Relaxed structures: InP/In0.75Ga0.25P on In0.75Ga0.25P(001)

Each layer is strained to the substrate's lattice, and an alloy is one quasirandom cell.

A superlattice of the two layers (Ga5In43P48), relaxed in r2SCAN:
96
Lattice="8.1643 0 0 0 8.1643 0 0 0 35.3439" pbc="T T T"
In 0.006 4.085 0.82
In 4.078 4.085 0.829
In 0.006 8.158 0.777
In 4.078 8.159 0.817
P 2.039 4.083 2.322
P 6.127 4.084 2.312
P 2.031 8.162 2.303
P 6.135 8.16 2.293
In 2.038 2.036 3.806
In 6.129 2.036 3.799
In 2.038 6.127 3.809
In 6.129 6.127 3.803
P -0.001 2.039 5.304
P 4.086 2.038 5.295
P 0 6.124 5.307
P 4.085 6.125 5.298
In 0.001 0 6.801
In 4.084 0 6.795
In 0.001 4.081 6.8
In 4.084 4.081 6.794
P 2.044 0 8.292
P 6.123 0 8.294
P 2.043 4.082 8.296
P 6.124 4.082 8.297
In 2.041 2.038 9.792
In 6.126 2.038 9.792
In 2.041 6.126 9.792
In 6.126 6.126 9.793
P 0.001 2.03 11.293
P 4.083 2.037 11.285
P 0.001 6.134 11.294
P 4.083 6.128 11.286
In 0.001 0.001 12.815
In 4.084 0 12.789
In 0 4.082 12.773
In 4.084 4.082 12.772
P 2.058 0.001 14.306
P 6.109 0.001 14.309
P 2.041 4.082 14.262
P 6.125 4.082 14.264
In 2.061 2.063 15.781
In 6.105 2.063 15.786
In 2.061 6.102 15.781
In 6.104 6.102 15.784
P 0.002 6.123 17.246
P 0.004 2.042 17.253
P 4.08 2.149 17.319
P 4.081 6.017 17.312
In 0.004 4.086 18.74
Ga 4.08 4.086 18.707
In 0.005 8.161 18.74
In 4.079 8.161 18.689
P 2.165 4.095 20.119
P 6.001 4.087 20.101
P 2.068 8.15 20.208
P 6.099 8.159 20.19
In 2.109 2.06 21.641
In 6.056 2.061 21.634
In 2.112 6.103 21.69
In 6.059 6.103 21.65
P 8.161 2.053 23.022
P 8.147 6.114 23.07
P 4.086 2.043 23.237
P 4.111 6.123 23.283
In 8.137 0.024 24.529
Ga 4.099 4.061 24.543
In 8.138 4.062 24.528
Ga 4.098 0.024 24.55
P 2.145 0.002 25.881
P 6.019 3.985 25.945
P 2.138 4.08 25.854
P 6.007 0.102 25.973
Ga 6.056 2.063 27.35
In 2.093 2.058 27.356
In 2.105 6.106 27.354
In 6.063 6.109 27.352
P 8.055 2.043 28.652
P 0.001 6.126 28.747
P 4.179 2.137 28.827
P 4.086 6.025 28.923
In 8.14 0.028 30.199
Ga 4.107 4.06 30.247
In 8.144 4.058 30.197
In 4.103 0.023 30.254
P 2.133 4.054 31.587
P 6.035 4.075 31.635
P 2.025 0.019 31.686
P 6.138 0.004 31.735
In 2.057 6.094 33.121
In 2.056 2.064 33.164
In 6.111 2.066 33.182
In 6.112 6.095 33.17
P 0.015 6.098 34.63
P 4.078 2.045 34.68
P 0.007 2.063 34.65
P 4.07 6.117 34.66
